Relaxed structures from a DFT study of a vacancy of N in GaN (P63mc)

They can include metastable forms and reference structures, such as a clean host or a free molecule. Learned potentials proposed many of the starting structures, and made any amorphous part.

A periodic cell (Ga150N149, charge +3), relaxed in DD-r2SCAN (18.4% exact exchange):
299
Lattice="15.8551 0 0 -7.9275 13.7309 0 0 0 15.4707" pbc="T T T"
N 3.178 1.843 1.937
N 6.352 1.841 1.934
N 9.501 1.841 1.934
N 12.675 1.843 1.937
N -1.601 4.578 1.937
N 1.599 4.578 1.937
N 4.751 4.575 1.944
N 7.926 4.58 1.939
N 11.101 4.575 1.944
N -3.187 7.328 1.934
N -0.001 7.319 1.944
N 3.184 7.328 1.934
N 6.344 7.322 1.939
N 9.509 7.322 1.939
N -4.761 10.055 1.934
N -1.589 10.068 1.94
N 1.586 10.068 1.94
N 4.759 10.055 1.934
N 7.926 10.074 1.944
N -6.35 12.803 1.937
N -3.176 12.818 1.944
N -0.001 12.818 1.94
N 3.174 12.818 1.944
N 6.347 12.803 1.937
Ga 4.824 0.909 2.583
Ga 7.926 0.914 2.578
Ga 11.028 0.909 2.583
Ga 3.192 3.674 2.605
Ga 6.349 3.671 2.579
Ga 9.504 3.671 2.579
Ga 12.661 3.674 2.605
Ga 4.767 6.41 2.579
Ga 7.926 6.408 2.578
Ga 11.085 6.41 2.579
Ga -1.616 6.471 2.583
Ga 1.613 6.471 2.583
Ga 6.345 9.143 2.579
Ga 9.508 9.143 2.579
Ga -3.171 9.155 2.578
Ga -0.001 9.165 2.578
Ga 3.168 9.155 2.578
Ga -4.718 11.844 2.583
Ga 4.715 11.844 2.583
Ga -1.577 11.895 2.578
Ga 1.575 11.895 2.578
Ga 7.926 11.875 2.605
Ga 1.932 0.715 2.716
Ga 13.92 0.715 2.716
Ga -0.001 4.063 2.716
N 1.589 0.913 4.535
N 4.751 0.917 4.52
N 7.926 0.915 4.518
N 11.102 0.917 4.52
N 14.263 0.913 4.535
N -0.001 3.668 4.535
N 3.17 3.662 4.534
N 6.341 3.661 4.52
N 9.512 3.661 4.52
N 12.682 3.662 4.534
N -1.586 6.403 4.52
N 1.583 6.403 4.52
N 4.754 6.408 4.52
N 7.926 6.408 4.52
N 11.098 6.408 4.52
N -3.172 9.154 4.518
N -0.001 9.153 4.518
N 3.169 9.154 4.518
N 6.34 9.155 4.52
N 9.512 9.155 4.52
N -4.762 11.903 4.52
N -1.588 11.901 4.518
N 1.585 11.901 4.518
N 4.759 11.903 4.52
N 7.926 11.9 4.534
Ga -0.001 1.831 5.164
Ga 6.35 1.835 5.164
Ga 9.503 1.835 5.164
Ga 3.203 1.852 5.201
Ga 12.65 1.852 5.201
Ga -1.621 4.595 5.201
Ga 1.619 4.595 5.201
Ga 4.772 4.587 5.166
Ga 7.926 4.58 5.16
Ga 11.081 4.587 5.166
Ga -3.181 7.329 5.164
Ga -0.001 7.332 5.165
Ga 3.178 7.329 5.164
Ga 6.343 7.322 5.16
Ga 9.509 7.322 5.16
Ga -4.757 10.059 5.164
Ga -1.586 10.07 5.159
Ga 1.583 10.07 5.159
Ga 4.754 10.059 5.164
Ga 7.926 10.05 5.166
Ga -6.345 12.777 5.201
Ga -3.165 12.812 5.165
Ga -0.001 12.815 5.159
Ga 3.162 12.811 5.165
Ga 6.342 12.777 5.201
N -0.001 1.831 7.091
N 3.168 1.831 7.12
N 6.34 1.831 7.101
N 9.513 1.831 7.101
N 12.684 1.831 7.12
N -1.586 4.576 7.12
N 1.583 4.576 7.12
N 4.756 4.577 7.103
N 7.926 4.577 7.1
N 11.097 4.577 7.103
N -3.172 7.323 7.101
N -0.001 7.323 7.1
N 3.169 7.323 7.101
N 6.341 7.323 7.1
N 9.512 7.323 7.1
N -4.758 10.07 7.101
N -1.587 10.069 7.099
N 1.584 10.069 7.099
N 4.756 10.07 7.101
N 7.926 10.069 7.103
N -6.344 12.817 7.12
N -3.173 12.816 7.101
N -0.001 12.816 7.099
N 3.17 12.816 7.1
N 6.341 12.817 7.12
Ga 4.766 0.91 7.745
Ga 7.926 0.913 7.737
Ga 11.087 0.91 7.745
Ga 6.344 3.663 7.739
Ga 9.508 3.663 7.739
Ga -1.587 6.42 7.745
Ga 1.585 6.42 7.745
Ga 4.758 6.411 7.739
Ga 7.926 6.408 7.736
Ga 11.095 6.411 7.739
Ga -3.171 9.155 7.737
Ga -0.001 9.158 7.736
Ga 3.168 9.155 7.737
Ga 6.339 9.15 7.739
Ga 9.513 9.15 7.739
Ga -4.748 11.894 7.745
Ga -1.583 11.898 7.736
Ga 1.581 11.898 7.736
Ga 4.745 11.894 7.745
Ga 1.584 0.915 7.754
Ga 14.268 0.915 7.754
Ga -0.001 3.662 7.754
Ga 3.18 3.668 7.751
Ga 12.672 3.668 7.751
Ga 7.926 11.888 7.751
N 1.581 0.918 9.7
N 4.758 0.913 9.683
N 7.926 0.915 9.679
N 11.094 0.913 9.683
N 14.272 0.918 9.7
N -0.001 3.658 9.7
N 3.173 3.664 9.687
N 6.341 3.661 9.68
N 9.511 3.661 9.68
N 12.679 3.664 9.687
N -1.587 6.412 9.683
N 1.584 6.412 9.683
N 4.755 6.409 9.68
N 7.926 6.408 9.678
N 11.097 6.409 9.68
N -3.172 9.154 9.679
N -0.001 9.155 9.678
N 3.169 9.154 9.679
N 6.34 9.154 9.68
N 9.512 9.154 9.68
N -4.754 11.899 9.683
N -1.586 11.9 9.678
N 1.584 11.9 9.678
N 4.752 11.899 9.683
N 7.926 11.896 9.687
Ga -0.001 1.831 10.328
Ga 3.183 1.835 10.306
Ga 6.346 1.833 10.313
Ga 9.507 1.833 10.313
Ga 12.669 1.835 10.306
Ga -1.597 4.587 10.306
Ga 1.594 4.587 10.306
Ga 4.764 4.582 10.314
Ga 7.926 4.579 10.312
Ga 11.089 4.582 10.314
Ga -3.176 7.327 10.313
Ga -0.001 7.33 10.314
Ga 3.174 7.327 10.313
Ga 6.342 7.322 10.312
Ga 9.51 7.322 10.312
Ga -4.757 10.064 10.313
Ga -1.586 10.07 10.311
Ga 1.583 10.07 10.311
Ga 4.754 10.064 10.313
Ga 7.926 10.06 10.314
Ga -6.34 12.802 10.306
Ga -3.167 12.813 10.314
Ga -0.001 12.815 10.311
Ga 3.164 12.813 10.314
Ga 6.337 12.802 10.306
N -0.001 1.831 12.325
N 3.185 1.836 12.256
N 6.344 1.833 12.258
N 9.508 1.833 12.258
N 12.667 1.836 12.256
N -1.599 4.588 12.256
N 1.596 4.588 12.256
N 4.758 4.579 12.26
N 7.926 4.578 12.256
N 11.094 4.579 12.259
N -3.176 7.325 12.258
N -0.001 7.325 12.26
N 3.173 7.325 12.258
N 6.342 7.323 12.256
N 9.511 7.323 12.256
N -4.758 10.066 12.258
N -1.587 10.07 12.256
N 1.584 10.07 12.256
N 4.755 10.066 12.258
N 7.926 10.066 12.26
N -6.34 12.8 12.256
N -3.171 12.815 12.26
N -0.001 12.815 12.256
N 3.169 12.815 12.26
N 6.337 12.8 12.256
Ga 1.634 0.887 12.829
Ga 14.218 0.886 12.829
Ga -0.001 3.72 12.829
Ga 4.773 0.911 12.886
Ga 7.926 0.913 12.885
Ga 11.079 0.911 12.886
Ga 3.182 3.669 12.883
Ga 6.346 3.664 12.887
Ga 9.507 3.664 12.887
Ga 12.671 3.669 12.883
Ga -1.592 6.426 12.886
Ga 1.589 6.426 12.886
Ga 4.76 6.411 12.887
Ga 7.926 6.408 12.887
Ga 11.093 6.411 12.887
Ga 6.34 9.149 12.887
Ga 9.512 9.149 12.887
Ga -3.17 9.155 12.885
Ga -0.001 9.159 12.887
Ga 3.168 9.155 12.885
Ga -4.745 11.887 12.886
Ga -1.582 11.898 12.887
Ga 1.58 11.898 12.887
Ga 4.743 11.887 12.886
Ga 7.926 11.886 12.883
N 1.605 0.903 14.834
N 4.756 0.915 14.838
N 7.926 0.914 14.832
N 11.096 0.915 14.838
N 14.247 0.903 14.834
N -0.001 3.686 14.834
N 3.169 3.661 14.839
N 6.34 3.663 14.835
N 9.512 3.663 14.835
N 12.684 3.661 14.839
N -1.587 6.409 14.838
N 1.584 6.409 14.838
N 4.756 6.407 14.835
N 7.926 6.408 14.833
N 11.097 6.407 14.835
N -3.171 9.155 14.832
N -0.001 9.154 14.835
N 3.168 9.155 14.832
N 6.342 9.154 14.835
N 9.511 9.154 14.835
N -4.756 11.9 14.838
N -1.587 11.9 14.835
N 1.584 11.9 14.835
N 4.754 11.9 14.838
N 7.926 11.901 14.839
Ga -0.001 1.831 14.96
Ga 3.192 1.84 15.449
Ga 12.66 1.84 15.449
Ga -1.606 4.592 15.449
Ga 1.604 4.592 15.449
Ga -6.34 12.792 15.449
Ga 6.338 12.791 15.449
Ga 6.35 1.835 15.456
Ga 9.503 1.835 15.456
Ga 4.766 4.583 15.466
Ga 7.926 4.581 15.464
Ga 11.087 4.583 15.466
Ga -3.181 7.329 15.456
Ga -0.001 7.331 15.462
Ga 3.178 7.329 15.456
Ga 6.344 7.321 15.464
Ga 9.508 7.321 15.464
Ga -4.757 10.06 15.456
Ga -1.586 10.07 15.463
Ga 1.584 10.07 15.463
Ga 4.754 10.06 15.456
Ga 7.926 10.057 15.466
Ga -3.165 12.812 15.462
Ga -0.001 12.815 15.463
Ga 3.163 12.812 15.462

A periodic cell (Ga150N149, charge +1), relaxed in DD-r2SCAN (18.4% exact exchange):
299
Lattice="15.8551 0 0 -7.9275 13.7309 0 0 0 15.4707" pbc="T T T"
Ga -0.001 1.83 -0.001
Ga 3.17 1.831 -0.001
Ga 6.342 1.833 0
Ga 9.512 1.833 0
Ga 12.684 1.831 -0.001
Ga -1.584 4.573 0.002
Ga 1.583 4.573 0.002
Ga 4.758 4.576 0
Ga 7.927 4.577 -0.001
Ga 11.096 4.576 0
Ga -3.179 7.319 0.006
Ga -0.001 7.31 0.007
Ga 3.178 7.319 0.006
Ga 6.343 7.322 0
Ga 9.511 7.322 0
Ga -4.76 10.073 0.002
Ga -1.598 10.076 0.008
Ga 1.597 10.076 0.008
Ga 4.758 10.073 0.002
Ga 7.927 10.07 -0.001
Ga -6.344 12.816 -0.001
Ga -3.176 12.816 0.002
Ga -0.001 12.824 0.006
Ga 3.175 12.816 0.002
Ga 6.343 12.816 -0.001
N -0.001 1.832 1.943
N 3.171 1.831 1.942
N 6.341 1.83 1.943
N 9.512 1.83 1.943
N 12.683 1.831 1.942
N -1.585 4.581 1.943
N 1.583 4.581 1.943
N 4.755 4.577 1.943
N 7.927 4.577 1.943
N 11.098 4.577 1.943
N -3.172 7.323 1.944
N -0.001 7.336 1.933
N 3.171 7.323 1.944
N 6.341 7.323 1.943
N 9.513 7.323 1.943
N -4.753 10.069 1.943
N -1.575 10.063 1.933
N 1.574 10.063 1.933
N 4.751 10.069 1.943
N 7.927 10.069 1.942
N -6.342 12.815 1.943
N -3.169 12.812 1.943
N -0.001 12.816 1.944
N 3.167 12.812 1.943
N 6.34 12.815 1.943
Ga 1.585 0.915 2.578
Ga 4.756 0.917 2.579
Ga 7.927 0.92 2.581
Ga 11.098 0.917 2.579
Ga 14.269 0.915 2.578
Ga -0.001 3.66 2.58
Ga 3.172 3.661 2.579
Ga 6.342 3.662 2.579
Ga 9.512 3.662 2.579
Ga 12.682 3.661 2.579
Ga -1.593 6.406 2.581
Ga 1.591 6.406 2.581
Ga 4.76 6.405 2.581
Ga 7.927 6.407 2.579
Ga 11.094 6.405 2.581
Ga -3.176 9.149 2.581
Ga 3.175 9.149 2.581
Ga -0.001 9.154 2.597
Ga 6.342 9.153 2.579
Ga 9.511 9.153 2.579
Ga -4.758 11.901 2.58
Ga -1.584 11.907 2.581
Ga 1.583 11.907 2.581
Ga 4.757 11.901 2.58
Ga 7.927 11.9 2.578
N 1.585 0.916 4.522
N 4.756 0.914 4.522
N 7.927 0.914 4.523
N 11.098 0.914 4.522
N 14.269 0.916 4.522
N -0.001 3.663 4.523
N 3.169 3.662 4.522
N 6.341 3.662 4.522
N 9.513 3.661 4.522
N 12.684 3.662 4.522
N -1.584 6.41 4.521
N 1.582 6.41 4.521
N 4.755 6.409 4.523
N 7.927 6.408 4.522
N 11.099 6.409 4.523
N -3.168 9.155 4.521
N -0.001 9.154 4.529
N 3.167 9.155 4.521
N 6.34 9.154 4.522
N 9.513 9.154 4.522
N -4.756 11.9 4.523
N -1.585 11.897 4.521
N 1.584 11.897 4.521
N 4.755 11.9 4.523
N 7.927 11.9 4.522
Ga -0.001 1.83 5.156
Ga 3.17 1.831 5.156
Ga 6.341 1.831 5.157
Ga 9.513 1.831 5.157
Ga 12.684 1.831 5.156
Ga -1.586 4.576 5.157
Ga 1.585 4.576 5.157
Ga 4.756 4.576 5.157
Ga 7.927 4.577 5.156
Ga 11.098 4.576 5.157
Ga -3.172 7.323 5.158
Ga -0.001 7.321 5.164
Ga 3.171 7.323 5.158
Ga 6.342 7.323 5.157
Ga 9.512 7.323 5.157
Ga -4.758 10.07 5.157
Ga -1.588 10.07 5.164
Ga 1.586 10.07 5.164
Ga 4.757 10.07 5.157
Ga 7.927 10.07 5.156
Ga -6.343 12.816 5.156
Ga -3.173 12.816 5.157
Ga -0.001 12.816 5.158
Ga 3.171 12.816 5.157
Ga 6.342 12.816 5.156
N -0.001 1.831 7.101
N 3.17 1.831 7.101
N 6.341 1.831 7.101
N 9.513 1.831 7.101
N 12.683 1.831 7.101
N -1.586 4.578 7.102
N 1.585 4.578 7.102
N 4.755 4.577 7.101
N 7.927 4.577 7.1
N 11.098 4.577 7.101
N -3.17 7.324 7.103
N -0.001 7.324 7.107
N 3.169 7.324 7.103
N 6.341 7.324 7.101
N 9.513 7.324 7.101
N -4.756 10.069 7.102
N -1.586 10.069 7.107
N 1.584 10.069 7.107
N 4.755 10.069 7.102
N 7.927 10.069 7.101
N -6.342 12.815 7.101
N -3.171 12.815 7.102
N -0.001 12.814 7.103
N 3.169 12.815 7.102
N 6.341 12.815 7.101
Ga 1.585 0.915 7.734
Ga 4.756 0.916 7.734
Ga 7.927 0.917 7.734
Ga 11.098 0.916 7.734
Ga 14.269 0.915 7.734
Ga -0.001 3.661 7.734
Ga 3.171 3.661 7.734
Ga 6.342 3.662 7.733
Ga 9.512 3.662 7.733
Ga 12.683 3.661 7.734
Ga -1.587 6.406 7.736
Ga 1.586 6.406 7.736
Ga 4.757 6.407 7.734
Ga 7.927 6.407 7.733
Ga 11.096 6.407 7.734
Ga -3.174 9.154 7.736
Ga -0.001 9.154 7.737
Ga 3.172 9.154 7.736
Ga 6.342 9.154 7.734
Ga 9.511 9.154 7.734
Ga -4.758 11.901 7.734
Ga -1.587 11.902 7.736
Ga 1.586 11.902 7.736
Ga 4.757 11.901 7.734
Ga 7.927 11.9 7.734
N 1.585 0.916 9.679
N 4.756 0.915 9.68
N 7.927 0.916 9.679
N 11.098 0.915 9.68
N 14.269 0.916 9.679
N -0.001 3.662 9.681
N 3.17 3.662 9.68
N 6.341 3.662 9.679
N 9.512 3.662 9.679
N 12.684 3.662 9.68
N -1.585 6.409 9.686
N 1.584 6.409 9.686
N 4.756 6.408 9.679
N 7.927 6.408 9.679
N 11.098 6.408 9.679
N -3.171 9.154 9.686
N -0.001 9.154 9.69
N 3.169 9.154 9.686
N 6.341 9.154 9.68
N 9.513 9.154 9.68
N -4.757 11.9 9.681
N -1.586 11.899 9.686
N 1.585 11.899 9.686
N 4.756 11.9 9.68
N 7.927 11.9 9.679
Ga -0.001 1.83 10.311
Ga 3.17 1.831 10.311
Ga 6.341 1.832 10.311
Ga 9.513 1.832 10.311
Ga 12.684 1.831 10.311
Ga -1.587 4.573 10.312
Ga 1.585 4.573 10.312
Ga 4.757 4.576 10.311
Ga 7.927 4.577 10.311
Ga 11.097 4.576 10.311
Ga -3.176 7.321 10.311
Ga -0.001 7.32 10.305
Ga 3.174 7.321 10.311
Ga 6.343 7.323 10.311
Ga 9.511 7.323 10.311
Ga -4.761 10.071 10.312
Ga -1.589 10.071 10.305
Ga 1.588 10.071 10.305
Ga 4.759 10.071 10.312
Ga 7.927 10.07 10.311
Ga -6.344 12.816 10.311
Ga -3.175 12.818 10.312
Ga -0.001 12.82 10.311
Ga 3.173 12.818 10.312
Ga 6.342 12.816 10.311
N -0.001 1.832 12.258
N 3.17 1.831 12.258
N 6.341 1.831 12.257
N 9.513 1.831 12.257
N 12.683 1.831 12.258
N -1.585 4.579 12.26
N 1.584 4.579 12.26
N 4.756 4.577 12.257
N 7.927 4.577 12.257
N 11.098 4.577 12.257
N -3.172 7.323 12.259
N -0.001 7.328 12.277
N 3.171 7.323 12.259
N 6.341 7.324 12.257
N 9.512 7.324 12.257
N -4.755 10.069 12.26
N -1.582 10.067 12.277
N 1.581 10.067 12.277
N 4.753 10.069 12.26
N 7.927 10.069 12.258
N -6.342 12.815 12.258
N -3.17 12.814 12.26
N -0.001 12.816 12.259
N 3.169 12.814 12.26
N 6.341 12.815 12.258
Ga -0.001 9.154 12.835
Ga 1.585 0.915 12.89
Ga 4.756 0.918 12.889
Ga 7.927 0.921 12.889
Ga 11.098 0.918 12.889
Ga 14.269 0.915 12.89
Ga -0.001 3.659 12.89
Ga 3.172 3.661 12.889
Ga 6.342 3.662 12.89
Ga 9.512 3.662 12.89
Ga 12.682 3.661 12.889
Ga -1.596 6.403 12.887
Ga 1.594 6.403 12.887
Ga 4.761 6.405 12.889
Ga 7.927 6.407 12.89
Ga 11.093 6.405 12.889
Ga -3.181 9.148 12.887
Ga 3.179 9.148 12.887
Ga 6.343 9.153 12.889
Ga 9.511 9.153 12.889
Ga -4.759 11.901 12.89
Ga -1.585 11.911 12.887
Ga 1.584 11.911 12.887
Ga 4.758 11.901 12.89
Ga 7.927 11.901 12.89
N 1.586 0.916 14.836
N 4.759 0.911 14.836
N 7.927 0.913 14.835
N 11.095 0.911 14.836
N 14.268 0.916 14.836
N -0.001 3.666 14.836
N 3.168 3.667 14.836
N 6.341 3.661 14.835
N 9.513 3.661 14.835
N 12.686 3.667 14.836
N -1.579 6.427 14.835
N 1.578 6.427 14.835
N 4.754 6.409 14.835
N 7.927 6.408 14.835
N 11.1 6.409 14.835
N -3.151 9.15 14.835
N 3.15 9.15 14.835
N 6.336 9.153 14.836
N 9.518 9.153 14.836
N -4.754 11.898 14.836
N -1.573 11.884 14.835
N 1.571 11.884 14.835
N 4.752 11.898 14.836
N 7.927 11.899 14.836

A periodic cell (Ga150N149, net moment 1 μB), relaxed in DD-r2SCAN (18.4% exact exchange):
299
Lattice="15.8551 0 0 -7.9275 13.7309 0 0 0 15.4707" pbc="T T T"
Ga 9.512 1.83 -0.001
Ga 12.683 1.83 -0.001
Ga -1.587 4.578 0.002
Ga 7.928 4.578 0.002
Ga 11.098 4.576 0.004
Ga -3.172 7.328 0.008
Ga -0.001 7.325 0.005
Ga 3.17 7.325 0.002
Ga 6.342 7.325 0.005
Ga 9.513 7.328 0.008
Ga -1.59 10.071 0.002
Ga 1.584 10.069 0.004
Ga 4.757 10.069 0.004
Ga 7.93 10.071 0.002
Ga 3.17 12.814 -0.001
N -0.005 1.839 1.937
N 3.17 1.839 1.933
N 6.345 1.839 1.937
N 9.513 1.832 1.944
N 12.683 1.832 1.944
N -1.59 4.584 1.946
N 1.583 4.583 1.943
N 4.757 4.583 1.943
N 7.93 4.584 1.946
N 11.098 4.58 1.948
N 3.17 7.327 1.948
N -4.757 10.085 1.938
N -6.354 12.831 1.925
N -3.16 12.831 1.925
N 0 12.817 1.942
N 3.17 12.815 1.944
N 6.341 12.817 1.942
N -3.175 7.337 1.956
N -0.003 7.329 1.95
N 6.344 7.329 1.95
N 9.516 7.337 1.956
N -1.594 10.072 1.95
N 1.582 10.07 1.95
N 4.759 10.07 1.95
N 7.935 10.072 1.95
Ga -4.757 11.927 2.535
Ga 1.583 0.928 2.566
Ga 4.758 0.928 2.566
Ga 7.926 0.917 2.575
Ga 11.098 0.915 2.578
Ga 14.269 0.917 2.575
Ga -0.003 3.669 2.576
Ga 3.17 3.669 2.573
Ga 6.344 3.669 2.576
Ga 9.513 3.663 2.579
Ga 12.683 3.663 2.579
Ga -1.59 6.415 2.582
Ga 1.583 6.413 2.58
Ga 4.757 6.413 2.58
Ga 7.931 6.415 2.582
Ga 11.098 6.41 2.582
Ga -3.186 9.17 2.595
Ga -0.008 9.159 2.587
Ga 3.17 9.157 2.583
Ga 6.349 9.159 2.587
Ga 9.527 9.17 2.595
Ga -1.587 11.904 2.575
Ga 1.584 11.902 2.579
Ga 4.757 11.902 2.579
Ga 7.927 11.904 2.575
N 1.579 0.941 4.51
N 4.761 0.941 4.51
N 7.926 0.916 4.521
N 11.098 0.913 4.523
N 14.27 0.916 4.521
N -0.005 3.673 4.521
N 3.17 3.675 4.519
N 6.346 3.673 4.521
N 9.512 3.66 4.524
N 12.683 3.66 4.524
N -1.595 6.419 4.526
N 1.581 6.417 4.525
N 4.759 6.417 4.525
N 7.936 6.419 4.526
N 11.098 6.405 4.525
N -0.018 9.162 4.535
N 3.17 9.16 4.529
N 6.359 9.162 4.535
N -1.589 11.901 4.52
N 1.583 11.9 4.524
N 4.757 11.9 4.524
N 7.929 11.901 4.52
N -4.757 11.981 4.458
N -3.209 9.181 4.555
N 9.55 9.181 4.555
Ga 3.17 1.844 5.147
Ga -6.351 12.844 5.131
Ga -3.164 12.844 5.132
Ga -0.006 1.843 5.152
Ga 6.346 1.843 5.152
Ga 9.512 1.828 5.156
Ga 12.684 1.828 5.156
Ga -1.591 4.585 5.157
Ga 1.583 4.585 5.155
Ga 4.758 4.585 5.155
Ga 7.932 4.585 5.157
Ga 11.098 4.574 5.158
Ga -3.184 7.334 5.161
Ga -0.007 7.328 5.16
Ga 3.17 7.327 5.159
Ga 6.348 7.328 5.16
Ga 9.524 7.334 5.161
Ga -1.611 10.074 5.176
Ga 1.577 10.07 5.16
Ga 4.763 10.07 5.16
Ga 7.952 10.074 5.176
Ga -4.757 10.192 5.203
Ga -0.003 12.815 5.155
Ga 3.17 12.813 5.157
Ga 6.344 12.815 5.155
N 0 1.83 7.098
N 3.17 1.837 7.092
N 6.341 1.83 7.098
N 9.509 1.816 7.101
N 12.686 1.816 7.101
N -1.587 4.569 7.102
N 1.583 4.581 7.1
N 4.758 4.581 7.1
N 7.927 4.569 7.102
N 11.098 4.552 7.103
N -3.176 7.288 7.1
N -0.007 7.321 7.105
N 3.17 7.324 7.103
N 6.348 7.321 7.105
N 9.516 7.288 7.1
N -1.677 10.043 7.124
N 8.017 10.043 7.124
N 1.564 10.061 7.106
N 4.776 10.061 7.106
N -6.35 12.827 7.077
N -3.164 12.827 7.077
N -0.011 12.799 7.1
N 3.17 12.803 7.102
N 6.351 12.799 7.1
Ga -4.757 11.852 7.602
Ga 1.59 0.919 7.728
Ga 4.751 0.919 7.728
Ga 7.921 0.904 7.731
Ga 11.098 0.905 7.734
Ga 14.275 0.904 7.731
Ga 9.51 3.647 7.736
Ga 12.686 3.647 7.736
Ga 0.001 3.659 7.734
Ga 3.17 3.667 7.731
Ga 6.34 3.659 7.734
Ga -1.584 6.398 7.74
Ga 1.583 6.412 7.736
Ga 4.758 6.412 7.736
Ga 7.925 6.398 7.74
Ga 11.098 6.377 7.74
Ga -0.04 9.15 7.739
Ga 6.381 9.15 7.739
Ga 3.17 9.154 7.735
Ga -1.604 11.885 7.731
Ga 1.579 11.893 7.736
Ga 4.761 11.893 7.736
Ga 7.945 11.885 7.731
Ga -3.302 9.101 7.781
Ga 9.642 9.101 7.781
N -4.757 11.858 9.594
N 1.589 0.906 9.671
N 4.752 0.906 9.671
N 7.925 0.908 9.676
N 11.098 0.908 9.679
N 14.271 0.908 9.676
N 0.002 3.655 9.679
N 3.17 3.66 9.676
N 6.339 3.655 9.679
N 9.511 3.652 9.681
N 12.685 3.652 9.681
N -1.586 6.398 9.685
N 1.584 6.406 9.681
N 4.757 6.406 9.681
N 7.926 6.398 9.685
N 11.098 6.393 9.686
N -3.166 9.137 9.722
N -0.003 9.149 9.682
N 6.344 9.149 9.682
N 9.507 9.137 9.722
N 3.17 9.152 9.679
N -1.587 11.891 9.674
N 1.583 11.895 9.68
N 4.757 11.895 9.68
N 7.928 11.891 9.674
Ga 0.002 1.822 10.308
Ga 3.17 1.828 10.306
Ga 6.338 1.822 10.308
Ga 9.511 1.822 10.312
Ga 12.685 1.822 10.312
Ga -1.584 4.567 10.316
Ga 1.585 4.575 10.312
Ga 4.756 4.574 10.312
Ga 7.925 4.567 10.316
Ga 11.098 4.563 10.318
Ga -3.172 7.303 10.33
Ga -0.003 7.319 10.317
Ga 3.17 7.321 10.314
Ga 6.343 7.319 10.317
Ga 9.513 7.303 10.33
Ga -4.757 10.056 10.321
Ga -1.584 10.064 10.318
Ga 1.583 10.064 10.312
Ga 4.757 10.064 10.312
Ga 7.925 10.064 10.318
Ga -6.33 12.796 10.279
Ga -3.184 12.796 10.279
Ga -0.004 12.81 10.31
Ga 3.17 12.809 10.313
Ga 6.345 12.81 10.31
N 3.17 1.831 12.249
N -6.336 12.808 12.233
N -3.178 12.808 12.233
N 0 1.827 12.252
N 6.341 1.827 12.252
N 9.512 1.826 12.257
N 12.684 1.826 12.257
N -1.586 4.573 12.261
N 1.585 4.576 12.257
N 4.756 4.576 12.257
N 7.927 4.573 12.261
N 11.098 4.571 12.263
N -3.173 7.314 12.272
N -0.002 7.321 12.262
N 3.17 7.322 12.26
N 6.343 7.321 12.262
N 9.514 7.314 12.272
N -4.757 10.069 12.264
N -1.585 10.066 12.262
N 1.584 10.066 12.258
N 4.756 10.066 12.258
N 7.925 10.066 12.262
N -0.002 12.812 12.255
N 3.17 12.811 12.258
N 6.343 12.812 12.255
Ga 1.586 0.91 12.876
Ga 4.754 0.91 12.876
Ga 7.926 0.912 12.889
Ga 11.098 0.911 12.891
Ga 14.27 0.911 12.889
Ga 0.001 3.658 12.89
Ga 3.17 3.661 12.888
Ga 6.34 3.658 12.89
Ga 9.512 3.656 12.894
Ga 12.684 3.656 12.894
Ga -1.585 6.403 12.9
Ga 1.585 6.407 12.893
Ga 4.756 6.407 12.893
Ga 7.926 6.403 12.9
Ga 11.098 6.4 12.905
Ga -3.171 9.15 12.892
Ga -0.001 9.152 12.896
Ga 3.17 9.153 12.894
Ga 6.341 9.152 12.896
Ga 9.511 9.15 12.892
Ga -4.757 11.899 12.888
Ga -1.59 11.898 12.883
Ga 1.584 11.897 12.891
Ga 4.757 11.897 12.891
Ga 7.931 11.898 12.883
N 1.584 0.919 14.822
N 4.757 0.919 14.822
N 7.927 0.915 14.833
N 11.098 0.914 14.836
N 14.269 0.915 14.833
N -0.001 3.664 14.835
N 3.17 3.665 14.833
N 6.342 3.664 14.835
N 9.512 3.661 14.839
N 12.683 3.661 14.839
N -1.587 6.41 14.844
N 1.584 6.41 14.839
N 4.756 6.41 14.839
N 7.928 6.41 14.844
N 11.098 6.408 14.849
N -3.172 9.155 14.837
N -0.002 9.155 14.842
N 3.17 9.155 14.84
N 6.343 9.155 14.842
N 9.513 9.155 14.837
N -4.757 11.905 14.832
N -1.586 11.9 14.829
N 1.584 11.899 14.837
N 4.756 11.899 14.837
N 7.927 11.9 14.829
Ga -0.001 1.833 15.463
Ga 3.17 1.833 15.458
Ga 6.342 1.833 15.463
Ga 1.584 4.579 15.469
Ga 4.756 4.579 15.469
Ga -4.757 10.072 15.465
Ga -6.347 12.822 15.456
Ga -3.167 12.822 15.456
Ga -0.001 12.815 15.467
Ga 6.342 12.815 15.467
